Relaxed structures: Fm-3m Ac(111) on P63/mmc InSe(0001)

1 cell of Ac(111) on 1 of InSe(0001), with [01-1] along [11-20]; the film is strained by +0.6% and +0.6% in the plane and −0.2% along its normal. The learned potential PET-MAD placed the film on the substrate, for up to three pairs of terminations. DFT then relaxed up to 6 Å on each side of the interface, with the rest of the substrate held and the rest of the film rigid, and the same atoms of each slab alone.

The interface (Ac4In6Se6), relaxed in r2SCAN+rVV10:
16
Lattice="4.0256 0 0 -2.0128 3.4863 0 0 0 48" pbc="T T F"
Se 0.006 2.33 6.995
In 2.019 1.17 8.264
In 2.013 1.162 11.062
Se 0 2.324 12.33
Se 2.013 1.162 15.459
In 0 2.324 16.726
In 0 2.324 19.517
Se 2.013 1.162 20.785
Se 0 2.324 23.914
In 2.028 1.17 25.221
In 1.289 3.062 27.559
Se 1.155 0.644 29.436
Ac 1.128 2.956 31.592
Ac -0.906 1.816 34.846
Ac 0.998 2.915 38.117
Ac 0.976 0.585 41.203

The strained slab of Fm-3m Ac(111) alone (Ac4), relaxed in r2SCAN+rVV10:
4
Lattice="4.0256 0 0 -2.0128 3.4863 0 0 0 22.4" pbc="T T F"
Ac 0.245 2.505 6.395
Ac 2.308 1.312 9.501
Ac 0.285 2.465 12.773
Ac 0.263 0.134 15.858
